Relaxed structures: R-3m NaYS2(0001) on I4/mmm Ba4As2O(001)

12 cells of NaYS2(0001) on 6 of Ba4As2O(001), with [11-20] along [2-10]; the film is strained by +2.0% and −4.7% in the plane and +1.2% along its normal. The learned potential PET-MAD placed the film on the substrate, for up to three pairs of terminations. DFT then relaxed up to 6 Å on each side of the interface, with the rest of the substrate held and the rest of the film rigid, and the same atoms of each slab alone.

The interface (36 As, 72 Ba, 36 Na, 18 O, 72 S and 36 Y atoms), relaxed in r2SCAN+rVV10:
270
Lattice="5.1361 10.2722 0 -10.2722 10.2722 0 0 0 57.6" pbc="T T F"
Ba 0.001 0.014 6.516
Ba -5.135 5.15 6.516
Ba 0.001 5.15 6.516
Ba -5.135 10.286 6.516
Ba 0.001 10.286 6.516
Ba -5.135 15.422 6.516
As -2.571 7.702 7.248
As 2.565 7.702 7.248
As -7.707 12.838 7.248
As -2.571 12.838 7.248
As 2.565 12.838 7.248
As -2.571 17.974 7.248
O 0.003 0.004 9.08
O -5.133 5.14 9.08
O 0.003 5.14 9.08
O -5.133 10.276 9.08
O 0.003 10.276 9.08
O -5.133 15.412 9.08
Ba -0.003 2.574 9.496
Ba -2.571 5.139 9.492
Ba 2.565 5.139 9.492
Ba -5.139 7.71 9.496
Ba -0.003 7.71 9.496
Ba -7.707 10.275 9.492
Ba -2.571 10.275 9.492
Ba 2.565 10.275 9.492
Ba -5.139 12.846 9.496
Ba -0.003 12.846 9.496
Ba -2.571 15.411 9.492
Ba -5.139 17.982 9.496
As -2.568 2.568 11.986
As -7.704 7.704 11.986
As -2.568 7.704 11.986
As 2.568 7.704 11.986
As -7.704 12.84 11.986
As -2.568 12.84 11.986
Ba 0 0 12.664
Ba -5.136 5.136 12.664
Ba 0 5.136 12.664
Ba -5.136 10.272 12.664
Ba 0 10.272 12.664
Ba -5.136 15.408 12.664
Ba -2.568 2.568 15.246
Ba -7.704 7.704 15.246
Ba -2.568 7.704 15.246
Ba 2.568 7.704 15.246
Ba -7.704 12.84 15.246
Ba -2.568 12.84 15.246
As 0 0 15.924
As -5.136 5.136 15.924
As 0 5.136 15.924
As -5.136 10.272 15.924
As 0 10.272 15.924
As -5.136 15.408 15.924
O -2.568 2.568 18.266
Ba 0 2.568 18.266
Ba -2.568 5.136 18.266
Ba 2.568 5.136 18.266
O -7.704 7.704 18.266
Ba -5.136 7.704 18.266
O -2.568 7.704 18.266
Ba 0 7.704 18.266
O 2.568 7.704 18.266
Ba -7.704 10.272 18.266
Ba -2.568 10.272 18.266
Ba 2.568 10.272 18.266
O -7.704 12.84 18.266
Ba -5.136 12.84 18.266
O -2.568 12.84 18.266
Ba 0 12.84 18.266
Ba -2.568 15.408 18.266
Ba -5.136 17.976 18.266
As 0 0 20.607
As -5.136 5.136 20.607
As 0 5.136 20.607
As -5.136 10.272 20.607
As 0 10.272 20.607
As -5.136 15.408 20.607
Ba -2.568 2.568 21.285
Ba -7.704 7.704 21.285
Ba -2.568 7.704 21.285
Ba 2.568 7.704 21.285
Ba -7.704 12.84 21.285
Ba -2.568 12.84 21.285
Ba 0 0 23.867
Ba -5.136 5.136 23.867
Ba 0 5.136 23.867
Ba -5.136 10.272 23.867
Ba 0 10.272 23.867
Ba -5.136 15.408 23.867
As -2.568 2.568 24.545
As -7.704 7.704 24.545
As -2.568 7.704 24.545
As 2.568 7.704 24.545
As -7.704 12.84 24.545
As -2.568 12.84 24.545
O 0.012 5.141 26.517
O -5.138 15.406 26.509
O -0.01 15.396 26.519
Ba 2.573 10.304 26.71
Ba -0.014 7.655 26.817
Ba -7.722 10.254 26.763
Ba -5.125 12.867 26.808
Ba -2.578 5.092 26.907
Ba -5.116 7.657 26.855
Ba 0.051 2.659 27.009
Ba -2.575 10.254 27.006
Ba -7.688 15.411 27.037
Ba -2.569 15.39 27.027
Ba -5.12 17.881 27
Ba -0.059 12.903 27.076
O -5.174 10.263 27.165
O 5.115 10.269 27.241
O 0.038 10.278 27.264
As -7.556 7.727 29.131
As 2.47 7.782 29.097
As -2.537 2.588 29.185
As -7.602 12.791 29.208
As -2.544 7.628 29.26
As -2.728 12.742 29.256
Ba 5.033 10.266 29.727
Ba 0.303 10.13 29.807
Ba -5.434 10.331 29.817
Ba -0.333 5.613 30.72
Ba -4.875 5.731 30.746
Ba -5.043 14.534 30.817
Na 3.096 7.712 31.7
Na -2.742 8.985 31.721
Na -1.416 12.624 31.713
Na -3.186 18.101 31.701
Na -8.6 12.591 31.774
Na 2.681 12.522 31.86
S -0.918 10.252 33.246
S -0.461 3.389 33.288
S -2.641 6.726 33.262
S -8.648 10.184 33.276
S -4.763 10.182 33.253
S 2.92 10.167 33.295
S 0.712 13.678 33.305
S -6.501 6.758 33.38
S 1.206 6.768 33.361
S -6.86 13.701 33.402
S -3.147 13.7 33.419
S -5.199 17.044 33.373
Y -0.315 1.08 34.823
Y -4.599 7.943 34.83
Y -0.76 7.944 34.806
Y -6.716 11.359 34.787
Y -2.92 11.377 34.841
Y 0.947 11.365 34.841
Y -2.476 4.534 34.85
Y 1.403 4.528 34.891
Y 3.086 7.952 34.944
Y -1.206 14.805 34.912
Y -3.315 18.226 34.949
Y -5.032 14.807 34.982
S -4.412 5.684 36.403
S -0.592 5.693 36.384
S -6.538 9.124 36.39
S -2.703 9.104 36.36
S 1.103 9.118 36.391
S -8.698 12.503 36.367
S -4.866 12.494 36.422
S -1.006 12.508 36.394
S 2.852 12.526 36.353
S -5.287 19.399 36.427
S -7.019 15.974 36.471
S -3.138 15.98 36.485
Na -0.413 3.413 38.196
Na -6.405 6.837 38.196
Na -2.553 6.837 38.196
Na 1.299 6.837 38.196
Na -8.545 10.261 38.196
Na -4.693 10.261 38.196
Na -0.841 10.261 38.196
Na 3.011 10.261 38.196
Na -6.833 13.685 38.196
Na -2.981 13.685 38.196
Na 0.871 13.685 38.196
Na -5.121 17.109 38.196
S -0.295 1.119 39.977
S -2.435 4.543 39.977
S 1.417 4.543 39.977
S -4.575 7.967 39.977
S -0.723 7.967 39.977
S 3.129 7.967 39.977
S -6.715 11.391 39.977
S -2.863 11.391 39.977
S 0.989 11.391 39.977
S -5.003 14.815 39.977
S -1.151 14.815 39.977
S -3.291 18.239 39.977
Y -2.268 2.271 41.514
Y -4.408 5.695 41.514
Y -0.556 5.696 41.514
Y -6.548 9.12 41.514
Y -2.696 9.12 41.514
Y 1.156 9.12 41.514
Y -8.688 12.544 41.514
Y -4.836 12.544 41.514
Y -0.984 12.544 41.514
Y -6.976 15.968 41.514
Y -3.124 15.968 41.514
Y -5.264 19.392 41.514
S -0.389 3.425 43.051
S -6.381 6.849 43.051
S -2.529 6.849 43.051
S 1.323 6.849 43.051
S -8.521 10.273 43.051
S -4.669 10.273 43.051
S -0.817 10.273 43.051
S 3.035 10.273 43.051
S -6.809 13.697 43.051
S -2.957 13.697 43.051
S 0.895 13.697 43.051
S -5.097 17.121 43.051
Na -0.271 1.13 44.831
Na -2.411 4.554 44.831
Na 1.441 4.554 44.831
Na -4.551 7.978 44.831
Na -0.699 7.978 44.831
Na 3.153 7.978 44.831
Na -6.691 11.402 44.831
Na -2.839 11.402 44.831
Na 1.013 11.402 44.831
Na -4.979 14.826 44.831
Na -1.127 14.826 44.831
Na -3.267 18.251 44.831
S -2.234 2.266 46.615
S -4.417 5.721 46.619
S -0.522 5.69 46.615
S -6.514 9.114 46.615
S -2.705 9.145 46.619
S 1.19 9.114 46.615
S -4.802 12.538 46.615
S -8.697 12.569 46.619
S -0.993 12.569 46.619
S -6.985 15.993 46.619
S -3.09 15.962 46.615
S -5.273 19.417 46.619
Y -2.484 6.855 48.112
Y -8.476 10.279 48.112
Y -0.772 10.279 48.112
Y -6.764 13.703 48.112
Y 0.94 13.703 48.112
Y -5.052 17.127 48.112
Y -0.39 3.443 48.188
Y -6.383 6.867 48.188
Y 1.322 6.867 48.188
Y -4.671 10.291 48.188
Y 3.034 10.291 48.188
Y -2.958 13.715 48.188
S -0.181 1.154 49.718
S -2.332 4.615 49.66
S 1.531 4.578 49.718
S -4.462 8.002 49.718
S -0.62 8.039 49.66
S 3.243 8.002 49.718
S -2.749 11.426 49.718
S -6.612 11.463 49.66
S 1.092 11.463 49.66
S -4.9 14.887 49.66
S -1.037 14.851 49.718
S -3.188 18.312 49.66
Na -4.25 5.743 51.082
Na -2.538 9.167 51.082
Na -8.53 12.591 51.082
Na -0.826 12.591 51.082
Na -6.818 16.015 51.082
Na -5.106 19.439 51.082

The strained slab of R-3m NaYS2(0001) alone (36 Na, 72 S and 36 Y atoms), relaxed in r2SCAN+rVV10:
144
Lattice="5.1361 10.2722 0 -10.2722 10.2722 0 0 0 33.6" pbc="T T F"
Na -4.576 5.633 7.234
Na -2.866 9.057 7.235
Na -8.858 12.482 7.234
Na -1.153 12.481 7.234
Na -7.146 15.905 7.233
Na -5.434 19.33 7.234
S -2.652 6.799 8.6
S -8.645 10.224 8.6
S -0.94 10.224 8.6
S -6.933 13.647 8.6
S 0.772 13.647 8.599
S -5.221 17.071 8.599
S -0.5 3.339 8.655
S -6.492 6.763 8.654
S 1.212 6.763 8.655
S -4.781 10.187 8.655
S 2.924 10.187 8.654
S -3.069 13.611 8.654
Y -2.443 4.506 10.123
Y -0.731 7.93 10.121
Y -6.723 11.354 10.123
Y 0.981 11.354 10.121
Y -5.011 14.778 10.122
Y -3.299 18.202 10.12
Y -0.351 1.093 10.206
Y 1.361 4.518 10.206
Y -4.63 7.942 10.206
Y 3.073 7.942 10.206
Y -2.918 11.366 10.206
Y -1.207 14.79 10.205
S -4.409 5.657 11.697
S -0.602 5.689 11.699
S -6.594 9.111 11.698
S -2.697 9.081 11.697
S 1.111 9.112 11.698
S -8.69 12.505 11.697
S -4.881 12.537 11.698
S -0.985 12.505 11.696
S 2.822 12.536 11.698
S -6.977 15.93 11.697
S -3.169 15.96 11.697
S -5.265 19.354 11.696
Na -0.416 3.402 13.481
Na -6.409 6.826 13.481
Na -2.556 6.826 13.481
Na 1.296 6.826 13.481
Na -8.549 10.25 13.481
Na -4.697 10.25 13.481
Na -0.844 10.25 13.481
Na 3.008 10.25 13.481
Na -6.837 13.674 13.481
Na -2.984 13.674 13.481
Na 0.868 13.674 13.481
Na -5.125 17.098 13.481
S -0.298 1.108 15.261
S -2.438 4.532 15.261
S 1.414 4.532 15.261
S -4.578 7.956 15.261
S -0.726 7.956 15.261
S 3.126 7.956 15.261
S -6.718 11.38 15.261
S -2.866 11.38 15.261
S 0.986 11.38 15.261
S -5.006 14.804 15.261
S -1.154 14.804 15.261
S -3.294 18.228 15.261
Y -4.411 5.684 16.798
Y -0.559 5.684 16.798
Y -6.551 9.108 16.798
Y -2.699 9.108 16.798
Y 1.153 9.108 16.798
Y -8.691 12.532 16.798
Y -4.839 12.532 16.798
Y -0.987 12.532 16.798
Y 2.865 12.532 16.798
Y -6.979 15.957 16.798
Y -3.127 15.957 16.798
Y -5.267 19.381 16.798
S -0.392 3.414 18.335
S -6.384 6.838 18.335
S -2.532 6.838 18.335
S 1.32 6.838 18.335
S -8.524 10.262 18.335
S -4.672 10.262 18.335
S -0.82 10.262 18.335
S 3.032 10.262 18.335
S -6.812 13.686 18.335
S -2.96 13.686 18.335
S 0.892 13.686 18.335
S -5.1 17.11 18.335
Na -0.274 1.119 20.116
Na -2.414 4.543 20.116
Na 1.438 4.543 20.116
Na -4.554 7.967 20.116
Na -0.702 7.967 20.116
Na 3.15 7.967 20.116
Na -6.694 11.391 20.116
Na -2.842 11.391 20.116
Na 1.01 11.391 20.116
Na -4.982 14.815 20.116
Na -1.13 14.815 20.116
Na -3.27 18.239 20.116
S -2.237 2.255 21.899
S -4.42 5.71 21.904
S -0.525 5.679 21.899
S -6.517 9.103 21.899
S -2.708 9.134 21.904
S 1.187 9.103 21.899
S -4.805 12.527 21.899
S -8.7 12.558 21.904
S -0.996 12.558 21.904
S -6.988 15.982 21.904
S -3.093 15.951 21.899
S -5.276 19.406 21.904
Y -2.487 6.844 23.397
Y -8.479 10.268 23.397
Y -0.775 10.268 23.397
Y -6.767 13.692 23.397
Y 0.937 13.692 23.397
Y -5.055 17.116 23.397
Y -0.394 3.431 23.472
Y -6.386 6.855 23.472
Y 1.318 6.855 23.472
Y -4.674 10.28 23.472
Y 3.031 10.28 23.472
Y -2.962 13.704 23.472
S -2.335 4.604 24.945
S -0.623 8.028 24.945
S -6.615 11.452 24.945
S 1.089 11.452 24.945
S -4.903 14.876 24.945
S -3.191 18.3 24.945
S -0.185 1.143 25.002
S 1.528 4.567 25.002
S -4.465 7.991 25.002
S 3.24 7.991 25.002
S -2.752 11.415 25.002
S -1.04 14.839 25.002
Na -4.253 5.732 26.367
Na -2.541 9.156 26.367
Na -8.533 12.58 26.367
Na -0.829 12.58 26.367
Na -6.821 16.004 26.367
Na -5.109 19.428 26.367
